Relaxed structures from a DFT study of interstitial H near the interface of HfO2/SiO2 on Si0.75Ge0.25(001) strained to Si

They can include metastable forms and reference structures, such as a clean host or a free molecule. Learned potentials proposed many of the starting structures, and made any amorphous part.

A periodic cell (Ge22H5Hf33O130Si100, charge -1), relaxed in HSE06:
290
Lattice="10.8885 0 0 0 10.8885 0 1.0626 -0.3853 38.1647" pbc="T T T"
O 2.855 2.763 0.144
O 8.325 8.141 0.178
Si 9.488 9.275 0.209
Si 4.055 3.863 0.251
Si 2.009 7.067 0.297
Si 4.081 9.395 0.286
Si 1.606 1.747 0.366
Si 7.215 6.99 0.425
Si 7.508 1.808 0.51
Si 9.148 3.571 0.511
Si 0.261 8.149 1.504
Ge 2.846 0.058 1.56
Si 8.534 0.059 1.642
Si 5.691 2.786 1.631
Si 3.083 5.52 1.645
Ge 5.598 8.193 1.644
Ge 8.317 5.395 1.75
Ge 0.075 2.763 1.789
Si 4.315 1.38 2.947
Ge 1.573 4.226 3.001
Si 9.831 6.798 2.961
Si 1.535 9.525 2.978
Ge 7.037 9.627 2.972
Si 6.93 4.1 3.149
Si 4.349 6.812 3.117
Si 9.779 1.295 3.186
Ge 8.424 8.169 4.34
Si 5.634 0.052 4.375
Ge 2.95 2.747 4.352
Si 8.365 2.722 4.427
Si 0.22 5.52 4.434
Si 2.93 8.209 4.37
Si 0.279 -0.038 4.471
Si 5.668 5.485 4.518
Si 6.997 1.378 5.747
Si 1.587 6.864 5.748
Si 1.611 1.378 5.795
Si 4.277 4.114 5.778
Si 9.757 4.106 5.769
Si 7.066 6.843 5.816
Si 9.762 9.526 5.766
Si 4.308 9.558 5.76
Ge 8.38 0.014 7.121
Si 0.234 2.746 7.143
Ge 5.637 2.73 7.131
Ge 2.927 5.493 7.149
Si 2.993 0.057 7.15
Si 8.437 5.484 7.155
Ge 0.204 8.158 7.159
Si 5.683 8.208 7.15
Si 9.765 1.382 8.501
Si 1.566 4.115 8.531
Ge 7.028 4.132 8.521
Si 4.346 6.831 8.521
Si 7.033 9.548 8.544
Ge 1.599 9.579 8.521
Si 4.321 1.382 8.569
Si 9.75 6.807 8.582
Si 5.718 0.04 9.913
Si 11.067 0.017 9.879
Ge 8.389 2.709 9.922
Si 2.981 2.81 9.873
Si 5.661 5.484 9.915
Si 11.123 5.459 9.929
Ge 2.997 8.189 9.929
Si 8.388 8.196 9.914
Si 1.592 1.404 11.09
Si 4.341 4.131 11.324
Si 9.73 4.122 11.256
Si 1.599 6.819 11.295
Si 7.01 6.846 11.253
Si 4.406 9.571 11.267
Si 9.728 9.557 11.311
Si 7.03 1.356 11.368
Ge 2.987 0.118 12.478
Ge 11.105 2.669 12.497
Ge 8.351 5.485 12.649
Si 11.134 8.199 12.633
Si 5.689 2.749 12.726
Si 3.024 5.559 12.669
Ge 5.718 8.202 12.727
Si 8.371 -0.017 12.752
Ge 1.617 4.084 13.832
Si 1.677 9.604 13.847
Si 4.324 1.341 14.036
Si 9.815 1.321 13.997
Si 9.781 6.857 14.002
Si 6.994 4.129 14.125
Si 4.271 6.93 14.172
Ge 7.083 9.531 14.314
Si 2.681 2.513 15.191
Si 8.751 2.985 15.208
Si 10.961 5.229 15.154
Si 0.577 0.187 15.265
Si 3.298 8.798 15.326
Si 5.101 10.432 15.353
Si 5.864 5.781 15.453
Si 8.313 7.825 15.564
O 1.594 1.395 15.662
O 9.847 4.121 15.67
O 7.115 6.76 15.818
H 0.832 5.83 16.267
O 8.236 2.19 16.53
O 3.094 3.289 16.544
O 11.245 10.285 16.683
H 5.336 -0.019 16.758
O 2.534 8.716 16.799
O 5.156 5.502 16.891
O 9.008 8.033 17.027
Si 1.332 9.409 17.67
O 6.497 3.556 17.816
Si 7.9 2.778 18.005
Si 2.63 3.366 18.096
O 10.182 5.916 18.103
H 8.5 10.328 18.066
O 1.119 3.975 18.208
Si 5.363 4.635 18.244
Si 9.875 7.485 18.297
O 11.279 8.279 18.328
O 9.255 3.536 18.47
O 2.694 1.897 18.728
O 3.872 4.197 18.732
Si 10.55 4.484 18.773
O 1.987 10.295 18.845
O 7.531 1.585 18.997
Si 7.983 0.066 19.284
O 6.029 5.372 19.497
Si 2.075 0.785 19.71
O 9.053 7.69 19.685
O 6.684 10.128 19.801
O 0.57 1.287 20.058
O 9.175 0.172 20.376
O 10.674 4.641 20.355
Si 6.375 4.929 21.028
O 2.92 0.635 21.061
Si 10.335 0.953 21.155
O 7.794 4.183 21.206
Si 9.133 7.827 21.303
O 5.209 3.933 21.622
Hf 6.228 9.591 21.606
O 3.464 5.87 21.826
O 6.341 6.29 21.829
O 10.314 8.73 21.77
O 9.936 2.305 22.015
Hf 9.642 4.368 21.97
O 7.726 8.331 21.981
O 9.216 6.418 22.14
O 1.841 7.907 22.11
O 4.489 8.404 22.226
O 7.415 0.003 22.43
O 10.921 0.166 22.441
O 2.791 3.236 22.403
Si 3.894 4.413 22.417
Si 3.267 7.336 22.479
O 4.968 -0.141 22.876
Hf 3.186 1.069 22.995
Hf 0.723 9.175 23.19
O 11.201 4.765 23.305
Hf 7.452 6.61 23.454
O 2.524 10.035 23.545
O 1.491 1.809 23.842
Hf 6.516 0.889 23.909
O 4.868 2.157 23.947
Hf 10.37 1.511 24.053
O 3.767 4.694 24.056
O 8.783 4.857 24.113
O 6.4 4.981 24.107
O 8.311 2.089 24.186
O 3.358 7.289 24.185
Hf 1.789 3.819 24.321
Hf 4.395 9.259 24.32
O 5.895 7.618 24.368
O 11.455 7.79 24.7
Hf 10.348 6.016 24.867
O 8.716 7.435 24.936
O 10.559 10.634 24.91
O 6.164 10.164 25.101
Hf 5.007 5.96 25.214
O 3.683 0.398 25.317
Hf 7.467 3.648 25.253
O 10.927 3.036 25.415
O 1.307 5.488 25.61
O 6.566 1.67 25.888
Hf 4.489 2.259 25.993
O 2.634 3.014 26.066
Hf 2.087 7.325 26.131
O 5.536 4.047 26.232
O 3.628 8.795 26.193
O 6.665 6.255 26.576
O 3.671 6.063 26.693
O 8.534 9.771 26.721
O 9.724 5.979 26.764
Hf 8.249 7.568 26.912
Hf 10.458 10.44 26.934
Hf 6.758 -0.237 27.008
O 1.193 9.111 27.012
O 1.388 0.777 27.059
Hf 2.96 10.484 27.081
O 7.942 3.753 27.167
O 9.867 1.46 27.254
Hf 0.856 2.716 27.293
O 4.646 0.866 27.605
O 6.425 8.808 27.761
Hf 6.448 4.894 28.131
O 1.835 6.885 28.214
O 9.91 7.918 28.181
O 10.343 3.901 28.397
O 7.233 1.078 28.475
O 2.18 3.776 28.487
Hf 8.823 2.49 28.592
O 4.836 3.622 28.705
Hf 3.279 5.48 28.651
O 7.98 6.144 28.767
Hf 9.903 5.856 28.895
O 5.133 6.371 29.044
O 2.707 9.677 29.031
Hf 11.653 8.507 29.121
O 10.566 10.317 29.052
Hf 5.538 1.834 29.427
O 0.883 1.852 29.578
O 7.236 3.434 29.637
Hf 5.709 8.308 29.578
O 5.323 10.434 29.873
O 3.671 1.464 30.134
O 10.995 6.944 30.29
Hf 2.324 2.964 30.362
O 9.232 1.859 30.49
O 2.815 5.117 30.549
O 7.322 8.208 30.57
Hf 3.506 10.312 30.701
Hf 10.849 0.468 30.76
O 9.498 4.61 30.959
O 4.335 8.433 31.084
O 0.904 9.34 31.05
O 5.825 2.44 31.47
Hf 7.893 3.211 31.596
O 1.895 0.804 31.823
O 1.04 3.662 31.852
Si 7.674 8.399 32.127
O 3.493 3.393 32.226
Si 10.555 4.463 32.151
O 7.042 4.901 32.286
Hf 11.125 7.842 32.286
O 9.134 7.844 32.389
O 9.848 0.053 32.467
O 2.355 7.198 32.46
O 7.423 9.939 32.528
Hf 2.476 5.172 32.622
Si 4.786 2.585 32.712
O 11.206 5.79 32.786
O 7.802 1.691 32.863
O 3.204 9.825 32.911
O 6.473 7.576 32.95
Si 8.388 0.223 33.12
O 4.193 1.134 33.138
O 4.704 5.935 33.137
Hf 4.026 7.933 33.135
Si 2.707 0.45 33.196
O 9.769 3.557 33.282
Si 6.349 5.926 33.28
O 5.393 3.309 34.046
O 11.174 8.681 34.102
O 1.89 0.752 34.524
O 2.404 5.178 34.597
O 7.165 5.833 34.696
O 8.251 0.037 34.75
Si 9.971 3.411 34.928
O 3.396 7.592 35.008
O 11.494 2.864 35.291
O 9.25 7.443 35.437
O 8.79 2.477 35.478
O 9.609 4.884 35.476
Si 10.748 8.112 35.531
Si 1.938 1.932 35.634
O 3.466 2.516 35.552
Si 5.09 2.773 35.561
Si 8.471 6.042 35.642
Si 2.422 6.428 35.608
Si 7.791 1.22 35.74
O 6.181 1.553 35.697
O 11.809 6.961 35.925
O 5.435 3.766 36.815
O 10.804 9.194 36.782
O 1.858 1.24 37.099
O 2.84 5.859 37.084
O 7.858 5.984 37.148
H 5.796 9.584 37.248
O 8.093 0.761 37.255
H 10.717 3.632 37.368
O 4.028 7.915 37.989

A periodic cell (Ge44H9Hf66O260Si200, charge +1), relaxed in HSE06:
579
Lattice="10.8885 10.8885 0 -10.8885 10.8885 0 1.0626 -0.3853 38.1647" pbc="T T T"
O -2.569 8.126 0.146
O -8.045 13.643 0.092
O 2.843 13.642 0.093
O -2.57 19.015 0.146
Si -1.412 9.264 0.216
Si -6.845 14.74 0.235
Si 4.043 14.74 0.237
Si -1.412 20.152 0.217
Si 1.595 1.74 0.336
Si 2 7.06 0.301
Si -6.819 9.385 0.292
Si 4.07 9.385 0.292
Si 1.595 12.628 0.336
Si 1.999 17.947 0.303
Si -3.681 6.979 0.413
Si -3.682 17.867 0.412
Si -1.755 3.559 0.504
Si -3.395 12.682 0.506
Si 7.494 12.682 0.508
Si -1.755 14.447 0.503
Si 0.248 8.136 1.513
Si 0.247 19.024 1.514
Si 3.061 5.497 1.644
Ge -5.301 8.177 1.641
Ge 5.588 8.177 1.641
Ge -8.063 10.939 1.554
Si -2.382 10.929 1.646
Ge 2.826 10.939 1.554
Si 8.506 10.929 1.648
Si -5.216 13.658 1.625
Si 5.673 13.658 1.627
Si 3.061 16.385 1.646
Ge -2.585 5.381 1.745
Ge -2.586 16.269 1.744
Ge 0.063 2.75 1.771
Ge 0.063 13.638 1.77
Si -6.595 12.254 2.943
Si 4.294 12.253 2.943
Ge 1.549 4.208 3.003
Si -1.075 6.78 2.961
Si -9.373 9.521 2.979
Si 1.516 9.52 2.979
Ge -3.876 9.608 2.982
Ge 7.013 9.607 2.982
Ge 1.549 15.095 3.003
Si -1.076 17.668 2.962
Si -3.979 4.09 3.143
Si -6.557 6.797 3.112
Si 4.331 6.796 3.111
Si -3.979 14.978 3.143
Si -1.124 1.285 3.178
Si -1.125 12.173 3.177
Ge -2.484 8.148 4.348
Ge -2.484 19.036 4.349
Si -2.546 2.709 4.427
Si 0.194 5.501 4.443
Si -7.98 8.195 4.371
Si 2.909 8.195 4.371
Si -5.282 10.926 4.382
Si 5.607 10.925 4.383
Ge -7.959 13.616 4.358
Si -2.546 13.597 4.426
Ge 2.93 13.616 4.358
Si 0.193 16.389 4.442
Si -5.244 5.469 4.521
Si -10.634 10.838 4.477
Si 0.255 10.838 4.476
Si -5.245 16.357 4.521
Si 1.585 1.363 5.805
Si -1.161 4.089 5.781
Si 4.254 4.098 5.784
Si -3.85 6.825 5.824
Si 1.563 6.849 5.752
Si 7.038 6.824 5.824
Si -6.609 9.543 5.769
Si -1.149 9.511 5.773
Si 4.28 9.542 5.77
Si -3.916 12.252 5.751
Si 1.585 12.25 5.804
Si 6.972 12.252 5.752
Si -1.162 14.977 5.78
Si 4.254 14.987 5.784
Si 1.563 17.738 5.751
Si -1.15 20.399 5.773
Ge -2.537 10.884 7.132
Ge 8.352 10.884 7.133
Ge -5.28 13.601 7.145
Ge 5.609 13.602 7.145
Si 0.205 2.728 7.159
Si -2.486 5.466 7.173
Ge 2.899 5.474 7.159
Ge 0.179 8.142 7.172
Si -5.235 8.19 7.164
Si 5.654 8.19 7.165
Si -7.928 10.925 7.167
Si 2.96 10.925 7.168
Si 0.205 13.616 7.158
Si -2.486 16.353 7.173
Ge 2.9 16.363 7.158
Ge 0.18 19.031 7.172
Si -1.156 1.362 8.518
Ge -3.896 4.115 8.543
Si 1.536 4.1 8.546
Si -6.574 6.812 8.535
Si 4.314 6.811 8.536
Ge -9.325 9.565 8.543
Ge 1.563 9.564 8.544
Si -1.156 12.251 8.517
Ge -3.897 15.004 8.542
Si 1.536 14.988 8.545
Si -1.169 6.792 8.596
Si -3.885 9.531 8.558
Si 7.003 9.531 8.559
Si -6.6 12.253 8.584
Si 4.289 12.253 8.584
Si -1.169 17.681 8.595
Si 2.941 2.787 9.896
Si 0.201 5.441 9.95
Si -5.266 5.466 9.942
Si 5.623 5.464 9.943
Si -2.534 8.178 9.938
Si 8.356 8.179 9.938
Si -5.203 10.909 9.932
Si 0.138 10.887 9.908
Si 5.686 10.911 9.933
Si 11.029 10.887 9.909
Ge -2.534 13.578 9.945
Ge 8.356 13.579 9.947
Si 2.942 13.677 9.896
Si 0.203 16.33 9.948
Ge -7.927 8.167 9.95
Ge 2.96 8.166 9.951
Si 1.546 1.389 11.125
Si 1.545 12.279 11.122
Si -1.19 4.104 11.281
Si -3.911 6.825 11.276
Si 1.556 6.8 11.325
Si 6.978 6.826 11.275
Si -1.201 9.539 11.345
Si 9.689 9.539 11.346
Si -6.518 9.55 11.282
Si 4.37 9.55 11.281
Si -1.192 14.995 11.277
Si 1.557 17.69 11.323
Si 4.3 4.107 11.351
Si -3.892 12.224 11.394
Si 6.997 12.225 11.395
Si 4.3 14.997 11.351
Ge 0.166 2.649 12.543
Ge -7.938 10.984 12.499
Ge 2.948 10.986 12.497
Ge 0.164 13.54 12.537
Ge -2.567 5.467 12.681
Si 2.969 5.525 12.7
Ge -5.207 8.182 12.746
Si 0.196 8.172 12.675
Ge 5.683 8.184 12.744
Ge -2.564 16.358 12.681
Si 2.974 16.421 12.7
Si 0.201 19.063 12.675
Si -2.559 10.853 12.796
Si 8.334 10.858 12.796
Si -5.238 13.612 12.756
Si 5.654 13.617 12.756
Ge 1.56 4.065 13.883
Si -9.25 9.584 13.869
Si 1.636 9.584 13.867
Ge 1.555 14.962 13.874
Si -1.159 6.839 14.065
Si -6.611 12.211 14.064
Si -1.127 12.198 14.055
Si 4.279 12.213 14.06
Si 9.766 12.195 14.061
Si -3.915 14.986 14.146
Si -1.157 17.731 14.066
Si -6.657 6.909 14.184
Si 4.232 6.904 14.175
Si 6.976 14.985 14.152
Ge -3.859 9.511 14.346
Ge 7.032 9.515 14.342
Si 2.631 2.486 15.228
Si 0.013 5.2 15.218
Si 2.629 13.383 15.211
Si 0.009 16.09 15.219
Si 0.543 0.165 15.294
Si -2.187 2.958 15.31
Si -7.636 8.766 15.343
Si 3.261 8.766 15.328
Si 0.545 11.064 15.285
Si -2.191 13.851 15.303
Si -5.05 5.75 15.445
Si 5.837 5.751 15.442
Si -5.839 10.415 15.385
Si 5.052 10.417 15.38
Si -2.644 7.816 15.624
Si 8.243 7.82 15.621
O 1.557 1.367 15.736
O 1.553 12.27 15.743
O -1.088 4.094 15.783
O -1.088 14.979 15.791
O -3.829 6.735 15.898
O 7.058 6.737 15.889
H 0.769 5.811 16.331
H 0.764 16.685 16.343
O 3.064 3.277 16.577
O 3.058 14.175 16.57
O 0.309 10.267 16.718
O -2.72 13.088 16.656
O 8.166 13.081 16.653
O 0.301 21.119 16.7
O 2.484 8.654 16.814
H -5.598 10.843 16.793
H 5.28 10.84 16.793
O 2.479 19.532 16.819
O 5.123 5.386 16.864
O 5.121 16.272 16.868
O -1.987 8.057 17.12
O -1.997 18.944 17.119
Si 1.272 9.337 17.648
Si 1.275 20.237 17.669
Si 2.6 3.361 18.119
Si 2.607 14.277 18.104
O 6.489 14.43 18.069
O -4.354 14.49 18.088
O 1.086 3.977 18.242
O -0.842 5.9 18.175
Si -3.016 13.6 18.155
Si 7.874 13.595 18.155
O -0.882 16.78 18.18
Si 5.322 4.659 18.279
O 1.072 14.833 18.263
Si 5.332 15.531 18.274
Si -1.1 7.484 18.356
O 0.333 8.242 18.362
Si -1.107 18.384 18.357
O 0.334 19.111 18.357
O -1.647 3.457 18.64
O -8.221 12.775 18.747
O 2.64 12.781 18.733
O -1.581 14.254 18.661
O 3.848 4.183 18.784
Si -0.373 4.476 18.81
O -8.943 10.247 18.837
O 1.941 10.242 18.84
O 3.843 15.074 18.788
Si -0.382 15.382 18.82
O -3.448 12.382 19.103
O 7.47 12.382 19.119
H 0.079 12.53 19.203
O -4.95 5.568 19.454
O 5.915 5.599 19.458
Si -8.839 11.627 19.679
Si 2.164 11.59 19.66
O -1.858 7.749 19.792
O -1.873 18.64 19.79
O 0.512 12.168 19.994
O 0.549 1.25 20.051
O -4.239 10.059 20.116
O 6.646 10.081 20.137
O -0.168 4.709 20.383
Si -3.391 11.419 20.383
Si 7.523 11.437 20.413
O -0.166 15.598 20.39
O -1.764 11.155 20.525
O 9.111 11.136 20.624
Si -4.513 5.185 20.969
O -7.975 11.454 21.027
Si -4.517 16.09 20.963
O 2.857 11.461 21.063
Si -0.508 1.022 21.223
O -3.072 15.429 21.217
O -3.072 4.536 21.251
Si -0.595 11.91 21.286
Si -1.696 7.983 21.389
Si -1.7 18.886 21.385
Hf -4.908 8.784 21.457
Hf 5.99 8.802 21.463
O -5.613 15.059 21.6
O 5.268 15.05 21.6
O -4.521 6.657 21.667
O 6.376 6.667 21.673
O 3.239 5.761 21.828
O -0.553 8.968 21.784
O -3.783 12.064 21.795
O 7.051 12.1 21.799
O 3.229 16.638 21.841
O -0.531 19.831 21.777
Hf -1.179 4.456 21.99
O -6.749 8.219 22.029
O 4.143 8.232 22.034
O -0.892 13.31 22.046
Hf -1.198 15.383 22.003
O -0.863 2.407 22.064
O -1.571 6.575 22.234
O -3.047 8.557 22.192
O 7.846 8.57 22.204
O -1.587 17.469 22.227
O 2.85 3.146 22.329
O 1.55 7.708 22.3
O 2.856 14.021 22.346
O 1.545 18.586 22.323
Si 3.879 4.371 22.354
Si 3.88 15.253 22.367
O 0.148 0.275 22.503
Si 3.01 7.189 22.528
O 0.176 11.184 22.468
Si 3.006 18.073 22.537
O -5.48 10.253 22.734
O 5.391 10.27 22.74
Hf -7.763 11.923 22.933
Hf 3.137 11.927 23.018
O 0.383 4.805 23.312
Hf 0.694 9.217 23.299
O 0.377 15.681 23.319
Hf 0.693 20.123 23.299
O -8.299 9.954 23.445
O 2.578 9.955 23.447
Hf -3.316 6.634 23.489
Hf -3.321 17.537 23.501
Hf -4.315 11.726 23.692
Hf 6.573 11.74 23.694
O -5.999 12.815 23.726
O 4.893 12.844 23.753
O 1.577 1.821 23.88
O 1.568 12.716 23.9
O 3.833 4.603 24.007
O -4.424 5.012 23.988
O 3.833 15.493 24.019
O -4.424 15.905 23.984
Hf -0.458 1.541 24.119
O -2.04 4.863 24.107
O -2.043 15.759 24.1
O 3.34 7.213 24.199
O -5.013 7.613 24.203
O 5.87 7.614 24.211
Hf -0.457 12.447 24.171
O -2.481 12.872 24.161
O 8.398 12.87 24.165
O 3.346 18.103 24.207
Hf 1.836 3.829 24.338
Hf -6.455 9.197 24.292
Hf 4.44 9.188 24.288
Hf 1.841 14.734 24.36
O 0.567 7.824 24.817
O 0.567 18.714 24.83
Hf -0.473 6.025 24.897
O -2.165 7.436 24.945
O -0.258 10.613 24.886
O 10.635 10.607 24.899
Hf -0.473 16.923 24.907
O -2.164 18.332 24.952
O -4.676 10.155 25.055
O 6.203 10.159 25.058
Hf 5.032 5.913 25.153
O -7.184 11.217 25.227
O 3.688 11.244 25.201
Hf -3.406 14.498 25.179
Hf 7.495 14.497 25.179
Hf 5.04 16.813 25.156
O 0.11 3.066 25.421
O 0.106 13.964 25.441
O 1.371 5.484 25.617
O 1.372 16.375 25.622
O -4.319 12.566 25.679
O 6.572 12.565 25.698
Hf -6.361 13.069 25.866
Hf 4.542 13.088 25.895
O 2.709 3.004 26.05
O 2.708 13.893 26.062
O -5.316 14.892 26.084
O 5.582 14.901 26.091
Hf 2.15 7.312 26.177
O -7.183 8.775 26.191
O 3.698 8.783 26.179
Hf 2.154 18.209 26.18
O -4.195 6.266 26.49
O 6.694 6.261 26.486
O 3.75 6.031 26.669
O -2.291 9.763 26.676
O 8.601 9.764 26.685
O 3.749 16.913 26.67
O -1.106 5.994 26.771
O -1.109 16.879 26.774
Hf -2.594 7.575 26.948
Hf -4.076 10.636 26.924
Hf 6.817 10.639 26.924
O 1.452 0.77 27.016
Hf 8.293 7.58 26.956
O 1.272 9.115 27.029
Hf -0.375 10.415 26.96
Hf 10.52 10.426 26.956
O 1.443 11.656 27.004
O 1.276 20.007 27.037
O -2.906 3.752 27.072
Hf -7.877 10.468 27.08
Hf 3.005 10.469 27.073
O -2.911 14.64 27.067
O -0.965 1.454 27.202
O -0.973 12.336 27.188
Hf 0.932 2.708 27.326
Hf 0.936 13.593 27.349
O -6.198 11.78 27.503
O 4.686 11.765 27.5
O -4.389 8.815 27.723
O 6.501 8.813 27.723
Hf -4.38 4.912 28.062
Hf -4.382 15.805 28.063
O 1.942 6.901 28.228
O -0.919 7.935 28.179
O 1.944 17.79 28.232
O -0.921 18.816 28.186
O -3.634 12.023 28.34
O 7.257 12.023 28.345
O -0.507 3.91 28.362
O -0.51 14.794 28.364
O 2.24 3.779 28.479
Hf -2.024 13.378 28.538
Hf 8.87 13.382 28.546
O 2.241 14.672 28.486
O 4.909 14.55 28.613
O -5.982 14.566 28.625
Hf 3.375 5.462 28.658
O -2.868 6.173 28.706
Hf 3.375 16.357 28.659
O -2.872 17.062 28.709
Hf -0.938 5.851 28.915
Hf -0.94 16.739 28.921
O -5.673 6.387 29.008
O 5.215 6.391 29.006
O -8.124 9.717 29.038
O 2.763 9.723 29.027
O -0.272 10.327 29.026
O 10.616 10.323 29.031
Hf 0.826 8.503 29.139
Hf 0.825 19.394 29.144
Hf -5.298 12.768 29.366
Hf 5.598 12.764 29.375
O 0.915 1.863 29.514
O 0.924 12.75 29.505
Hf -5.123 8.328 29.558
Hf 5.766 8.328 29.557
O -3.591 14.35 29.566
O 7.296 14.35 29.571
O -5.485 10.479 29.804
O 5.403 10.48 29.808
O -7.162 12.393 30.051
O 3.729 12.393 30.053
O 0.175 6.93 30.269
O 0.176 17.815 30.272
Hf 2.349 2.963 30.365
O -1.619 12.755 30.422
O 9.265 12.755 30.43
Hf 2.356 13.853 30.37
O 2.889 5.098 30.535
O -3.511 8.209 30.535
O 7.377 8.21 30.536
O 2.899 15.983 30.539
Hf -7.278 10.364 30.686
Hf 3.608 10.363 30.682
Hf 0.002 11.368 30.745
Hf 10.889 11.367 30.747
O -1.348 4.646 30.91
O -1.348 15.535 30.911
O 4.404 8.477 31.049
O 0.893 9.353 31.041
O 0.891 20.239 31.047
O -6.479 8.478 31.055
O -5.038 13.38 31.401
O 5.851 13.381 31.405
Hf -2.962 14.124 31.563
Hf 7.928 14.124 31.567
O 1.943 0.84 31.755
O 1.058 3.679 31.823
O 1.943 11.733 31.754
O 1.058 14.567 31.819
Si -0.309 4.489 32.127
Si -3.176 8.399 32.102
Si 7.713 8.399 32.103
Si -0.309 15.377 32.128
O 3.506 3.379 32.218
O -3.819 4.917 32.244
O 3.505 14.265 32.225
O -3.819 15.804 32.241
Hf 0.271 7.859 32.31
Hf 0.271 18.746 32.312
O 2.396 7.206 32.419
O -1.717 7.835 32.355
O -1.011 10.98 32.433
O 9.877 10.981 32.438
O 2.397 18.095 32.421
O -1.718 18.722 32.357
O -3.421 9.943 32.479
O 7.467 9.943 32.481
Hf 2.515 5.18 32.621
Hf 2.516 16.069 32.624
Si -6.062 13.48 32.671
Si 4.827 13.479 32.676
O 0.351 5.804 32.773
O 3.207 9.834 32.85
O -3.076 12.585 32.785
O 7.81 12.585 32.79
O 0.352 16.691 32.776
O -4.384 7.582 32.914
O 6.503 7.583 32.912
O -7.68 9.833 32.855
O -6.64 11.997 33.025
O 4.25 11.996 33.028
O 4.729 5.946 33.099
Hf -6.835 7.946 33.129
Hf 4.053 7.946 33.126
Si -2.479 11.127 33.086
Si 8.409 11.127 33.089
Si -8.149 11.355 33.147
Si 2.74 11.356 33.146
O 4.729 16.835 33.102
O -1.124 3.578 33.23
O -1.122 14.465 33.229
Si -4.512 5.933 33.253
Si 6.377 5.933 33.251
O -5.464 14.19 34.008
O 5.426 14.19 34.012
O 0.292 8.709 34.097
O 0.292 19.597 34.099
O 1.916 0.777 34.459
O 1.916 11.665 34.458
O 2.442 5.194 34.577
O 2.442 16.081 34.58
O -3.704 5.837 34.664
O -2.626 10.944 34.706
O 8.26 10.943 34.709
O -3.704 16.725 34.661
Si -0.909 3.419 34.893
Si -0.909 14.308 34.892
O 3.417 7.6 34.975
O 3.417 18.488 34.978
O 0.618 2.873 35.228
O 0.618 13.761 35.229
O -1.264 4.895 35.429
O -1.628 7.45 35.405
O -2.095 13.372 35.418
O 8.793 13.372 35.419
O -1.263 15.783 35.428
O -1.629 18.338 35.406
O 3.483 2.518 35.485
Si -0.136 8.125 35.531
O 3.483 13.406 35.486
Si -5.781 13.664 35.537
Si 5.107 13.664 35.54
Si -0.136 19.013 35.533
Si 1.952 1.944 35.594
Si -2.404 6.047 35.626
Si 2.44 6.44 35.602
Si 1.952 12.832 35.594
Si -2.405 16.936 35.625
Si 2.44 17.328 35.605
Si -3.085 12.114 35.719
Si 7.803 12.114 35.721
O -4.695 12.44 35.657
O 6.193 12.44 35.661
O 0.935 6.969 35.874
O 0.935 17.856 35.876
O -0.077 9.19 36.784
O -5.45 14.649 36.793
O 5.438 14.65 36.795
O -0.077 20.078 36.785
O 1.863 1.245 37.048
O 1.864 12.133 37.048
O 2.84 5.867 37.069
O -3.022 5.977 37.122
O 2.839 16.754 37.072
O -3.022 16.865 37.121
H -5.107 9.573 37.249
H 5.784 9.574 37.25
O -2.778 11.656 37.224
O 8.111 11.656 37.226
H -0.203 3.611 37.348
H -0.204 14.5 37.347
O -6.871 7.904 37.983
O 4.019 7.905 37.982
